Relaxed structures from a DFT study of these cases:
- a 2-atom Bi cluster on bare monoclinic HfO2(-111)
- a single Bi adatom on bare monoclinic HfO2(-111)
- a 3-atom Bi cluster on bare monoclinic HfO2(-111)
- a 4-atom Bi cluster on bare monoclinic HfO2(-111)
- a 5-atom Bi cluster on bare monoclinic HfO2(-111)
- a 6-atom Bi cluster on bare monoclinic HfO2(-111)

They can include metastable forms and reference structures, such as a clean host or a free molecule. Learned potentials proposed many of the starting structures, and made any amorphous part.

A slab (Bi2Hf36O72), relaxed in r2SCAN+rVV10 with the first 36 atoms held:
110
Lattice="11.8704 0 0 -4.9449 11.0328 0 0 0 27.3" pbc="T T F"
O 7.924 3.174 2
O 2.319 6.852 2
O -3.286 10.529 2
O 10.59 0.416 2.448
O 4.985 4.093 2.448
O -0.62 7.771 2.448
O 4.385 0.5 2.553
O -1.22 4.177 2.553
O 5.045 7.855 2.553
O 8.164 0.628 2.949
Hf 9.442 2.306 2.904
O 2.559 4.306 2.949
Hf 3.837 5.984 2.904
O -3.046 7.983 2.949
Hf -1.768 9.662 2.904
O 1.771 1.988 3.136
O 8.036 5.665 3.136
O 2.431 9.343 3.136
Hf 3.79 2.556 3.16
Hf -1.815 6.234 3.16
Hf 4.451 9.911 3.16
Hf 6.25 0.095 3.445
Hf 0.579 0.316 3.425
Hf 0.645 3.772 3.445
Hf 6.844 3.994 3.425
Hf 6.91 7.45 3.445
Hf 1.239 7.671 3.425
O 5.826 2.098 3.943
O 0.221 5.776 3.943
O 6.486 9.454 3.943
O -0.571 2.208 4.154
O 5.695 5.886 4.154
O 0.09 9.564 4.154
O 8.513 3.06 4.492
O 2.908 6.738 4.492
O -2.697 10.416 4.492
O 3.737 2.892 5.132
O -1.866 6.572 5.131
O 4.397 10.251 5.133
O 6.637 0.181 5.5
O 1.03 3.858 5.497
O 7.294 7.536 5.498
O 0.227 0.263 5.736
O 6.491 3.939 5.735
O 0.887 7.617 5.736
Hf 5.486 2.024 6.033
Hf -0.119 5.702 6.033
Hf 6.142 9.383 6.038
O 4.217 0.43 6.2
O -1.391 4.109 6.192
O 4.876 7.784 6.199
Hf -0.29 2.24 6.274
Hf 5.977 5.918 6.275
Hf 0.374 9.596 6.276
Hf 8.539 3.539 6.498
Hf 2.934 7.216 6.501
Hf -2.67 10.892 6.498
O 9.641 1.674 6.585
O 4.034 5.349 6.575
O -1.569 9.026 6.576
Hf 2.767 3.755 6.742
Hf -2.838 7.43 6.74
Hf 8.376 0.073 6.752
O 1.759 1.838 7.044
O 8.023 5.518 7.038
O 2.419 9.195 7.046
O 7.221 1.919 7.278
O 1.614 5.596 7.278
O -3.986 9.273 7.272
O 4.513 2.887 7.645
O -1.091 6.56 7.647
O 5.168 10.232 7.651
O -0.255 2.741 8.277
O 6.001 6.39 8.285
O 0.397 10.069 8.286
O 8.816 3.58 8.619
O 3.212 7.246 8.62
O -2.382 10.928 8.621
O 8.035 0.004 8.848
O 2.426 3.681 8.834
O -3.18 7.358 8.83
Hf 1.408 1.784 9.33
Hf 7.597 2.014 9.328
Hf 7.667 5.466 9.349
Hf 1.999 5.686 9.331
Hf -3.607 9.361 9.322
Hf 2.063 9.14 9.352
O 0.213 0.118 9.568
Hf 4.456 3.222 9.618
O 6.476 3.793 9.644
Hf -1.145 6.902 9.618
O 0.874 7.468 9.642
Hf 5.117 10.571 9.644
O 5.684 1.474 9.824
O 0.089 5.148 9.842
O 6.352 8.828 9.823
Hf -1.201 3.481 9.862
Hf 5.07 7.148 9.875
Hf -0.535 10.827 9.875
O 9.46 1.633 10.22
O 3.863 5.283 10.225
O -1.742 8.958 10.221
O 3.258 1.686 10.327
O -2.34 5.365 10.324
O 3.921 9.024 10.328
O 0.3 2.566 10.778
O 6.591 6.285 10.778
O 0.984 9.962 10.779
Bi 11.031 0.414 12.803
Bi -0.466 1.586 15.136

A slab (Bi2Hf36O72), relaxed in r2SCAN+rVV10 with the first 36 atoms held:
110
Lattice="11.8704 0 0 -4.9449 11.0328 0 0 0 27.3" pbc="T T F"
O 7.924 3.174 2
O 2.319 6.852 2
O -3.286 10.529 2
O 10.59 0.416 2.448
O 4.985 4.093 2.448
O -0.62 7.771 2.448
O 4.385 0.5 2.553
O -1.22 4.177 2.553
O 5.045 7.855 2.553
O 8.164 0.628 2.949
Hf 9.442 2.306 2.904
O 2.559 4.306 2.949
Hf 3.837 5.984 2.904
O -3.046 7.983 2.949
Hf -1.768 9.662 2.904
O 1.771 1.988 3.136
O 8.036 5.665 3.136
O 2.431 9.343 3.136
Hf 3.79 2.556 3.16
Hf -1.815 6.234 3.16
Hf 4.451 9.911 3.16
Hf 6.25 0.095 3.445
Hf 0.579 0.316 3.425
Hf 0.645 3.772 3.445
Hf 6.844 3.994 3.425
Hf 6.91 7.45 3.445
Hf 1.239 7.671 3.425
O 5.826 2.098 3.943
O 0.221 5.776 3.943
O 6.486 9.454 3.943
O -0.571 2.208 4.154
O 5.695 5.886 4.154
O 0.09 9.564 4.154
O 8.513 3.06 4.492
O 2.908 6.738 4.492
O -2.697 10.416 4.492
O 3.736 2.89 5.132
O -1.869 6.567 5.131
O 4.396 10.245 5.131
O 6.635 0.181 5.498
O 1.03 3.858 5.498
O 7.295 7.536 5.498
O 0.225 0.263 5.734
O 6.491 3.939 5.734
O 0.885 7.616 5.734
Hf 5.485 2.024 6.033
Hf -0.12 5.702 6.033
Hf 6.145 9.379 6.033
O 4.216 0.429 6.204
O -1.39 4.107 6.207
O 4.876 7.784 6.203
Hf -0.289 2.24 6.28
Hf 5.978 5.916 6.276
Hf 0.373 9.594 6.276
Hf 8.538 3.537 6.501
Hf 2.933 7.215 6.5
Hf -2.672 10.892 6.498
O 9.638 1.671 6.572
O 4.034 5.349 6.573
O -1.571 9.027 6.571
Hf 8.371 0.075 6.743
Hf 2.766 3.755 6.743
Hf -2.839 7.432 6.742
O 1.76 1.839 7.041
O 8.025 5.515 7.042
O 2.42 9.193 7.04
O 7.22 1.92 7.28
O 1.614 5.596 7.279
O -3.991 9.276 7.276
O 4.516 2.89 7.644
O -1.088 6.571 7.642
O 5.176 10.244 7.642
O -0.272 2.699 8.294
O 5.996 6.381 8.286
O 0.392 10.056 8.287
O 8.822 3.568 8.63
O 3.212 7.245 8.623
O -2.393 10.925 8.621
O 2.424 3.677 8.832
O -3.183 7.359 8.829
O 3.08 11.028 8.831
Hf 1.408 1.775 9.339
Hf 7.605 2.002 9.331
Hf 7.666 5.46 9.349
Hf 1.998 5.681 9.332
Hf -3.608 9.36 9.33
Hf 2.063 9.135 9.352
Hf 4.459 3.218 9.616
Hf -1.148 6.904 9.614
Hf 5.118 10.57 9.615
O 0.216 0.108 9.658
O 6.481 3.785 9.651
O 0.876 7.462 9.654
O 5.689 1.467 9.816
O 0.081 5.146 9.821
O 6.348 8.821 9.814
Hf -1.202 3.482 9.886
Hf 5.07 7.146 9.875
Hf -0.533 10.824 9.874
O 9.475 1.584 10.211
O 3.863 5.277 10.223
O -1.742 8.957 10.223
O 3.265 1.681 10.326
O -2.344 5.375 10.317
O 3.924 9.036 10.33
O 0.348 2.607 10.776
O 6.589 6.282 10.777
O 0.986 9.961 10.778
Bi -1.342 3.009 13.245
Bi -0.334 1.905 15.419

A slab (Bi2Hf36O72), relaxed in r2SCAN+rVV10 with the first 36 atoms held:
110
Lattice="11.8704 0 0 -4.9449 11.0328 0 0 0 27.3" pbc="T T F"
O 7.924 3.174 2
O 2.319 6.852 2
O -3.286 10.529 2
O 10.59 0.416 2.448
O 4.985 4.093 2.448
O -0.62 7.771 2.448
O 4.385 0.5 2.553
O -1.22 4.177 2.553
O 5.045 7.855 2.553
O 8.164 0.628 2.949
Hf 9.442 2.306 2.904
O 2.559 4.306 2.949
Hf 3.837 5.984 2.904
O -3.046 7.983 2.949
Hf -1.768 9.662 2.904
O 1.771 1.988 3.136
O 8.036 5.665 3.136
O 2.431 9.343 3.136
Hf 3.79 2.556 3.16
Hf -1.815 6.234 3.16
Hf 4.451 9.911 3.16
Hf 6.25 0.095 3.445
Hf 0.579 0.316 3.425
Hf 0.645 3.772 3.445
Hf 6.844 3.994 3.425
Hf 6.91 7.45 3.445
Hf 1.239 7.671 3.425
O 5.826 2.098 3.943
O 0.221 5.776 3.943
O 6.486 9.454 3.943
O -0.571 2.208 4.154
O 5.695 5.886 4.154
O 0.09 9.564 4.154
O 8.513 3.06 4.492
O 2.908 6.738 4.492
O -2.697 10.416 4.492
O 3.738 2.911 5.121
O -1.868 6.57 5.131
O 4.4 10.266 5.133
O 6.639 0.17 5.495
O 1.031 3.864 5.496
O 7.301 7.532 5.498
O 0.229 0.266 5.736
O 6.493 3.949 5.73
O 0.89 7.621 5.732
Hf 5.496 2.024 6.041
Hf -0.121 5.697 6.033
Hf 6.143 9.386 6.03
O 4.217 0.427 6.182
O -1.394 4.107 6.198
O 4.871 7.79 6.17
Hf -0.28 2.247 6.278
Hf 5.976 5.92 6.273
Hf 0.379 9.598 6.271
Hf 8.532 3.509 6.498
Hf 2.933 7.229 6.489
Hf -2.667 10.9 6.497
O 9.661 1.671 6.592
O 4.047 5.361 6.605
O -1.568 9.027 6.573
Hf 2.772 3.757 6.736
Hf -2.832 7.446 6.733
Hf 8.363 0.096 6.759
O 1.766 1.844 7.041
O 2.428 9.203 7.05
O 8.036 5.503 7.053
O 7.235 1.921 7.252
O 1.619 5.609 7.28
O -3.989 9.277 7.277
O 4.466 2.855 7.614
O -1.084 6.565 7.645
O 5.171 10.224 7.651
O -0.219 2.771 8.28
O 6.057 6.503 8.27
O 0.394 10.062 8.277
O 8.85 3.576 8.649
O 3.247 7.262 8.608
O -2.369 10.923 8.612
O 2.452 3.702 8.846
O -3.173 7.355 8.824
O 8.031 0.034 8.855
Hf 7.739 5.417 9.242
Hf 1.433 1.788 9.343
O 6.431 3.852 9.303
Hf 2.009 5.699 9.327
Hf 2.066 9.176 9.349
Hf -3.59 9.356 9.327
Hf 7.637 2.031 9.43
O 0.241 0.11 9.598
Hf 4.475 3.231 9.591
Hf -1.128 6.919 9.611
O 0.896 7.491 9.621
Hf 5.151 10.593 9.61
O 5.668 1.483 9.7
Hf 5.038 7.191 9.807
Hf -1.153 3.473 9.882
O 0.112 5.176 9.868
O 6.393 8.808 9.912
Hf -0.534 10.857 9.853
O 9.613 1.564 10.138
O 3.887 5.345 10.224
O -1.732 8.953 10.219
O 3.274 1.681 10.325
O -2.328 5.383 10.304
O 3.942 9.038 10.304
O 0.367 2.604 10.778
O 6.568 6.169 10.8
O 0.995 10.004 10.773
Bi 7.1 2.484 12.486
Bi 6.157 5.057 12.691

A slab (Bi2Hf36O72), relaxed in r2SCAN+rVV10 with the first 36 atoms held:
110
Lattice="11.8704 0 0 -4.9449 11.0328 0 0 0 27.3" pbc="T T F"
O 7.924 3.174 2
O 2.319 6.852 2
O -3.286 10.529 2
O 10.59 0.416 2.448
O 4.985 4.093 2.448
O -0.62 7.771 2.448
O 4.385 0.5 2.553
O -1.22 4.177 2.553
O 5.045 7.855 2.553
O 8.164 0.628 2.949
Hf 9.442 2.306 2.904
O 2.559 4.306 2.949
Hf 3.837 5.984 2.904
O -3.046 7.983 2.949
Hf -1.768 9.662 2.904
O 1.771 1.988 3.136
O 8.036 5.665 3.136
O 2.431 9.343 3.136
Hf 3.79 2.556 3.16
Hf -1.815 6.234 3.16
Hf 4.451 9.911 3.16
Hf 6.25 0.095 3.445
Hf 0.579 0.316 3.425
Hf 0.645 3.772 3.445
Hf 6.844 3.994 3.425
Hf 6.91 7.45 3.445
Hf 1.239 7.671 3.425
O 5.826 2.098 3.943
O 0.221 5.776 3.943
O 6.486 9.454 3.943
O -0.571 2.208 4.154
O 5.695 5.886 4.154
O 0.09 9.564 4.154
O 8.513 3.06 4.492
O 2.908 6.738 4.492
O -2.697 10.416 4.492
O 3.737 2.89 5.133
O -1.872 6.581 5.134
O 4.394 10.249 5.123
O 6.632 0.185 5.494
O 1.034 3.856 5.5
O 7.297 7.518 5.498
O 0.226 0.269 5.733
O 6.5 3.945 5.731
O 0.886 7.617 5.734
Hf 5.48 2.019 6.034
Hf -0.125 5.706 6.032
Hf 6.16 9.377 6.038
O 4.21 0.431 6.21
O -1.391 4.109 6.185
O 4.884 7.78 6.222
Hf -0.282 2.24 6.277
Hf 5.973 5.914 6.274
Hf 0.378 9.6 6.274
Hf 8.545 3.534 6.482
Hf 2.932 7.214 6.492
Hf -2.683 10.875 6.518
O 9.643 1.682 6.581
O 4.029 5.346 6.555
O -1.552 9.027 6.585
Hf 8.37 0.08 6.729
Hf 2.767 3.754 6.745
Hf -2.841 7.462 6.758
O 2.427 9.19 7.036
O 1.767 1.829 7.055
O 8.032 5.518 7.063
O 7.223 1.929 7.276
O 1.615 5.598 7.283
O -3.982 9.274 7.257
O 4.533 2.903 7.648
O -1.098 6.554 7.646
O 5.15 10.253 7.604
O -0.244 2.755 8.281
O 5.984 6.298 8.309
O 0.436 10.12 8.27
O 8.82 3.592 8.612
O 3.249 7.234 8.61
O -2.394 10.908 8.661
O 8.043 0.009 8.827
O 2.438 3.68 8.835
O -3.189 7.36 8.857
Hf 1.419 1.766 9.339
Hf 7.615 2.011 9.328
Hf 7.734 5.419 9.264
Hf 2.008 5.673 9.335
Hf 2.068 9.151 9.345
O 0.172 0.123 9.521
Hf -3.592 9.358 9.453
Hf 4.477 3.231 9.619
Hf -1.12 6.9 9.613
O 0.904 7.464 9.597
O 6.295 8.791 9.627
Hf 5.122 10.569 9.572
O 6.51 3.812 9.698
O 5.71 1.49 9.827
Hf 5.032 7.176 9.82
Hf -1.169 3.459 9.886
O 0.112 5.149 9.88
Hf -0.516 10.834 9.863
O -1.569 8.909 10.1
O 9.477 1.621 10.209
O 3.877 5.289 10.242
O 3.286 1.698 10.313
O -2.345 5.351 10.331
O 3.925 9.024 10.322
O 0.335 2.57 10.778
O 6.643 6.337 10.806
O 1.013 9.974 10.771
Bi -3.443 9.473 12.562
Bi 7.459 6.919 12.809

A slab (Bi2Hf36O72), relaxed in r2SCAN+rVV10 with the first 36 atoms held:
110
Lattice="11.8704 0 0 -4.9449 11.0328 0 0 0 27.3" pbc="T T F"
O 7.924 3.174 2
O 2.319 6.852 2
O -3.286 10.529 2
O 10.59 0.416 2.448
O 4.985 4.093 2.448
O -0.62 7.771 2.448
O 4.385 0.5 2.553
O -1.22 4.177 2.553
O 5.045 7.855 2.553
O 8.164 0.628 2.949
Hf 9.442 2.306 2.904
O 2.559 4.306 2.949
Hf 3.837 5.984 2.904
O -3.046 7.983 2.949
Hf -1.768 9.662 2.904
O 1.771 1.988 3.136
O 8.036 5.665 3.136
O 2.431 9.343 3.136
Hf 3.79 2.556 3.16
Hf -1.815 6.234 3.16
Hf 4.451 9.911 3.16
Hf 6.25 0.095 3.445
Hf 0.579 0.316 3.425
Hf 0.645 3.772 3.445
Hf 6.844 3.994 3.425
Hf 6.91 7.45 3.445
Hf 1.239 7.671 3.425
O 5.826 2.098 3.943
O 0.221 5.776 3.943
O 6.486 9.454 3.943
O -0.571 2.208 4.154
O 5.695 5.886 4.154
O 0.09 9.564 4.154
O 8.513 3.06 4.492
O 2.908 6.738 4.492
O -2.697 10.416 4.492
O 3.734 2.893 5.129
O -1.866 6.571 5.13
O 4.395 10.239 5.129
O 6.637 0.18 5.496
O 1.033 3.862 5.501
O 7.294 7.534 5.502
O 0.225 0.261 5.729
O 6.492 3.948 5.735
O 0.886 7.615 5.736
Hf 5.485 2.026 6.027
Hf -0.116 5.701 6.036
Hf 6.148 9.379 6.031
O 4.215 0.429 6.192
O -1.388 4.106 6.19
O 4.878 7.784 6.227
Hf -0.285 2.238 6.274
Hf 5.969 5.924 6.31
Hf 0.376 9.595 6.274
Hf 8.54 3.536 6.485
Hf 2.932 7.21 6.503
Hf -2.669 10.895 6.5
O 9.64 1.674 6.571
O 4.027 5.349 6.567
O -1.563 9.023 6.58
Hf 8.37 0.082 6.734
Hf 2.762 3.756 6.747
Hf -2.835 7.438 6.735
O 1.759 1.832 7.037
O 8.032 5.514 7.047
O 2.424 9.188 7.042
O 7.222 1.933 7.269
O 1.619 5.606 7.296
O -3.988 9.275 7.276
O 4.515 2.885 7.631
O -1.104 6.542 7.64
O 5.186 10.259 7.63
O -0.268 2.714 8.284
O 5.995 6.331 8.334
O 0.405 10.092 8.276
O 8.821 3.587 8.611
O -2.383 10.915 8.619
O 3.243 7.255 8.652
O 8.031 0.02 8.809
O 2.391 3.659 8.822
O -3.181 7.351 8.824
Hf 1.417 1.78 9.348
Hf 7.611 2.006 9.325
Hf 7.701 5.421 9.279
Hf 2.059 9.146 9.334
Hf -3.607 9.349 9.329
Hf 2.023 5.675 9.354
O 0.863 7.475 9.542
O 0.228 0.106 9.641
Hf 4.473 3.205 9.598
Hf -1.139 6.903 9.607
Hf 5.135 10.612 9.593
O 6.508 3.781 9.686
O 5.711 1.451 9.821
O 6.349 8.816 9.84
Hf -1.175 3.477 9.877
O 0.103 5.159 9.863
Hf 4.993 7.206 9.934
Hf -0.532 10.826 9.87
O 3.949 5.177 10.074
O 9.478 1.615 10.215
O -1.743 8.945 10.222
O 3.272 1.671 10.324
O -2.339 5.358 10.32
O 3.932 9.115 10.272
O 0.332 2.598 10.777
O 6.678 6.295 10.81
O 0.978 9.937 10.773
Bi 3.582 7.036 12.819
Bi 6.253 6.425 12.987

A slab (Bi2Hf36O72), relaxed in r2SCAN+rVV10 with the first 36 atoms held:
110
Lattice="11.8704 0 0 -4.9449 11.0328 0 0 0 27.3" pbc="T T F"
O 7.924 3.174 2
O 2.319 6.852 2
O -3.286 10.529 2
O 10.59 0.416 2.448
O 4.985 4.093 2.448
O -0.62 7.771 2.448
O 4.385 0.5 2.553
O -1.22 4.177 2.553
O 5.045 7.855 2.553
O 8.164 0.628 2.949
Hf 9.442 2.306 2.904
O 2.559 4.306 2.949
Hf 3.837 5.984 2.904
O -3.046 7.983 2.949
Hf -1.768 9.662 2.904
O 1.771 1.988 3.136
O 8.036 5.665 3.136
O 2.431 9.343 3.136
Hf 3.79 2.556 3.16
Hf -1.815 6.234 3.16
Hf 4.451 9.911 3.16
Hf 6.25 0.095 3.445
Hf 0.579 0.316 3.425
Hf 0.645 3.772 3.445
Hf 6.844 3.994 3.425
Hf 6.91 7.45 3.445
Hf 1.239 7.671 3.425
O 5.826 2.098 3.943
O 0.221 5.776 3.943
O 6.486 9.454 3.943
O -0.571 2.208 4.154
O 5.695 5.886 4.154
O 0.09 9.564 4.154
O 8.513 3.06 4.492
O 2.908 6.738 4.492
O -2.697 10.416 4.492
O 3.736 2.888 5.132
O -1.871 6.57 5.132
O 4.395 10.243 5.129
O 6.634 0.182 5.496
O 1.031 3.855 5.499
O 7.296 7.531 5.499
O 0.226 0.263 5.732
O 6.494 3.94 5.733
O 0.886 7.616 5.734
Hf 5.483 2.021 6.034
Hf -0.121 5.702 6.032
Hf 6.15 9.379 6.037
O 4.213 0.43 6.205
O -1.388 4.107 6.204
O 4.88 7.784 6.218
Hf -0.287 2.236 6.277
Hf 5.975 5.912 6.274
Hf 0.376 9.595 6.273
Hf 8.54 3.536 6.495
Hf 2.933 7.213 6.497
Hf -2.675 10.888 6.506
O 9.637 1.677 6.564
O 4.029 5.344 6.557
O -1.563 9.026 6.576
Hf 8.371 0.08 6.739
Hf 2.765 3.75 6.745
Hf -2.839 7.441 6.747
O 1.76 1.833 7.047
O 2.427 9.191 7.039
O 8.028 5.516 7.052
O 7.22 1.922 7.28
O 1.614 5.594 7.279
O -3.986 9.275 7.281
O 4.522 2.894 7.647
O -1.09 6.564 7.642
O 5.179 10.276 7.627
O -0.273 2.685 8.294
O 5.979 6.315 8.293
O 0.415 10.085 8.275
O 8.815 3.576 8.621
O 3.221 7.236 8.617
O -2.407 10.916 8.636
O 8.036 0 8.832
O 2.421 3.669 8.834
O -3.184 7.351 8.839
Hf 7.607 2.005 9.335
Hf 7.689 5.439 9.321
Hf 1.998 5.671 9.331
Hf 2.066 9.139 9.35
Hf 1.404 1.768 9.36
Hf -3.599 9.349 9.37
Hf 4.463 3.219 9.621
Hf -1.136 6.896 9.611
O 0.885 7.46 9.631
Hf 5.117 10.563 9.603
O 0.214 0.085 9.699
O 6.489 3.794 9.681
O 6.299 8.79 9.652
O 5.695 1.475 9.816
O 0.085 5.14 9.819
Hf 5.046 7.142 9.844
Hf -1.192 3.459 9.883
Hf -0.524 10.824 9.863
O 9.469 1.608 10.221
O 3.864 5.27 10.225
O -1.657 8.945 10.155
O 3.27 1.68 10.323
O -2.346 5.359 10.334
O 3.924 9.031 10.328
O 0.331 2.603 10.782
O 6.618 6.326 10.784
O 0.999 9.967 10.771
Bi 7.798 8.022 12.456
Bi 6.904 7.571 14.9

A slab (Bi2Hf36O72), relaxed in PBEsol with the first 36 atoms held:
110
Lattice="11.8704 0 0 -4.9449 11.0328 0 0 0 27.3" pbc="T T F"
O 7.924 3.174 2
O 2.319 6.852 2
O -3.286 10.529 2
O 10.59 0.416 2.448
O 4.985 4.093 2.448
O -0.62 7.771 2.448
O 4.385 0.5 2.553
O -1.22 4.177 2.553
O 5.045 7.855 2.553
O 8.164 0.628 2.949
Hf 9.442 2.306 2.904
O 2.559 4.306 2.949
Hf 3.837 5.984 2.904
O -3.046 7.983 2.949
Hf -1.768 9.662 2.904
O 1.771 1.988 3.136
O 8.036 5.665 3.136
O 2.431 9.343 3.136
Hf 3.79 2.556 3.16
Hf -1.815 6.234 3.16
Hf 4.451 9.911 3.16
Hf 6.25 0.095 3.445
Hf 0.579 0.316 3.425
Hf 0.645 3.772 3.445
Hf 6.844 3.994 3.425
Hf 6.91 7.45 3.445
Hf 1.239 7.671 3.425
O 5.826 2.098 3.943
O 0.221 5.776 3.943
O 6.486 9.454 3.943
O -0.571 2.208 4.154
O 5.695 5.886 4.154
O 0.09 9.564 4.154
O 8.513 3.06 4.492
O 2.908 6.738 4.492
O -2.697 10.416 4.492
O 3.736 2.909 5.122
O -1.869 6.567 5.131
O 4.397 10.262 5.132
O 6.635 0.171 5.494
O 1.029 3.863 5.495
O 7.298 7.532 5.496
O 0.23 0.264 5.732
O 6.494 3.947 5.726
O 0.891 7.619 5.728
Hf 5.491 2.019 6.036
Hf -0.125 5.691 6.027
Hf 6.138 9.381 6.024
O 4.213 0.424 6.181
O -1.398 4.104 6.198
O 4.867 7.786 6.171
Hf -0.278 2.248 6.275
Hf 5.977 5.921 6.27
Hf 0.38 9.599 6.267
Hf 8.525 3.505 6.498
Hf 2.927 7.225 6.489
Hf -2.673 10.896 6.496
O 9.66 1.671 6.588
O 4.047 5.361 6.601
O -1.568 9.026 6.57
Hf 2.773 3.758 6.74
Hf -2.832 7.447 6.736
Hf 8.362 0.098 6.761
O 1.761 1.842 7.042
O 2.422 9.202 7.048
O 8.029 5.501 7.055
O 7.232 1.918 7.249
O 1.619 5.604 7.277
O -3.989 9.273 7.273
O 4.467 2.855 7.612
O -1.087 6.564 7.637
O 5.171 10.229 7.642
O -0.221 2.773 8.277
O 6.053 6.499 8.27
O 0.395 10.072 8.272
O 8.847 3.574 8.647
O 3.241 7.261 8.608
O -2.375 10.921 8.611
O 2.451 3.698 8.846
O -3.177 7.35 8.822
O 8.028 0.031 8.852
Hf 7.737 5.409 9.24
Hf 1.429 1.782 9.336
O 6.428 3.845 9.303
Hf 2.008 5.698 9.323
Hf 2.061 9.171 9.34
Hf -3.591 9.353 9.323
Hf 7.639 2.03 9.428
O 0.236 0.104 9.598
Hf 4.472 3.225 9.591
Hf -1.132 6.914 9.603
O 0.892 7.485 9.614
Hf 5.147 10.589 9.601
O 5.67 1.48 9.709
Hf 5.035 7.189 9.803
Hf -0.535 10.852 9.848
Hf -1.153 3.47 9.879
O 0.112 5.175 9.877
O 6.389 8.808 9.912
O 9.609 1.56 10.136
O 3.884 5.343 10.22
O -1.735 8.947 10.209
O 3.272 1.676 10.316
O -2.327 5.379 10.295
O 3.94 9.037 10.293
O 0.362 2.593 10.773
O 6.567 6.175 10.794
O 0.987 9.991 10.766
Bi 7.081 2.48 12.472
Bi 6.126 5.046 12.67

A slab (Bi2Hf36O72), relaxed in rev-vdW-DF2 with the first 36 atoms held:
110
Lattice="11.8704 0 0 -4.9449 11.0328 0 0 0 27.3" pbc="T T F"
O 7.924 3.174 2
O 2.319 6.852 2
O -3.286 10.529 2
O 10.59 0.416 2.448
O 4.985 4.093 2.448
O -0.62 7.771 2.448
O 4.385 0.5 2.553
O -1.22 4.177 2.553
O 5.045 7.855 2.553
O 8.164 0.628 2.949
Hf 9.442 2.306 2.904
O 2.559 4.306 2.949
Hf 3.837 5.984 2.904
O -3.046 7.983 2.949
Hf -1.768 9.662 2.904
O 1.771 1.988 3.136
O 8.036 5.665 3.136
O 2.431 9.343 3.136
Hf 3.79 2.556 3.16
Hf -1.815 6.234 3.16
Hf 4.451 9.911 3.16
Hf 6.25 0.095 3.445
Hf 0.579 0.316 3.425
Hf 0.645 3.772 3.445
Hf 6.844 3.994 3.425
Hf 6.91 7.45 3.445
Hf 1.239 7.671 3.425
O 5.826 2.098 3.943
O 0.221 5.776 3.943
O 6.486 9.454 3.943
O -0.571 2.208 4.154
O 5.695 5.886 4.154
O 0.09 9.564 4.154
O 8.513 3.06 4.492
O 2.908 6.738 4.492
O -2.697 10.416 4.492
O 3.733 2.91 5.136
O -1.873 6.569 5.146
O 4.394 10.266 5.148
O 6.641 0.172 5.508
O 1.033 3.865 5.509
O 7.303 7.535 5.51
O 6.49 3.945 5.747
O 0.887 7.617 5.749
O 0.227 0.263 5.753
Hf -0.124 5.695 6.049
Hf 6.139 9.384 6.046
Hf 5.492 2.022 6.057
O 4.211 0.423 6.202
O -1.4 4.103 6.22
O 4.865 7.785 6.188
Hf -0.278 2.249 6.301
Hf 5.978 5.922 6.294
Hf 0.38 9.6 6.293
Hf 8.523 3.5 6.52
Hf 2.925 7.219 6.511
Hf -2.676 10.891 6.518
O 9.659 1.665 6.612
O 4.046 5.356 6.623
O -1.57 9.021 6.591
Hf 8.36 0.089 6.791
Hf 2.77 3.749 6.767
Hf -2.834 7.438 6.765
O 1.761 1.839 7.071
O 8.029 5.498 7.083
O 2.422 9.198 7.078
O 7.224 1.914 7.291
O 1.611 5.599 7.317
O -3.997 9.267 7.314
O 4.468 2.845 7.652
O -1.084 6.554 7.683
O 5.172 10.214 7.688
O -0.229 2.761 8.324
O 6.044 6.493 8.311
O 0.383 10.052 8.319
O 3.246 7.258 8.644
O -2.372 10.917 8.647
O 8.848 3.571 8.685
O 8.027 0.024 8.901
O 2.447 3.69 8.891
O -3.176 7.344 8.867
Hf 7.732 5.409 9.292
Hf 1.426 1.779 9.394
O 6.423 3.843 9.369
Hf 2.004 5.692 9.376
Hf 2.059 9.167 9.4
Hf -3.596 9.348 9.377
Hf 7.634 2.024 9.486
Hf 4.466 3.217 9.646
O 0.232 0.101 9.655
Hf -1.137 6.906 9.665
O 0.887 7.482 9.678
Hf 5.142 10.579 9.662
O 5.663 1.469 9.753
Hf -1.163 3.461 9.943
O 0.108 5.164 9.931
Hf 5.03 7.177 9.867
Hf -0.545 10.842 9.911
O 6.389 8.797 9.976
O 9.604 1.554 10.209
O 3.875 5.337 10.294
O -1.744 8.944 10.288
O 3.265 1.666 10.398
O -2.34 5.369 10.375
O 3.931 9.024 10.375
O 0.365 2.591 10.844
O 0.992 9.992 10.838
O 6.57 6.163 10.862
Bi 7.098 2.463 12.566
Bi 6.158 5.052 12.789
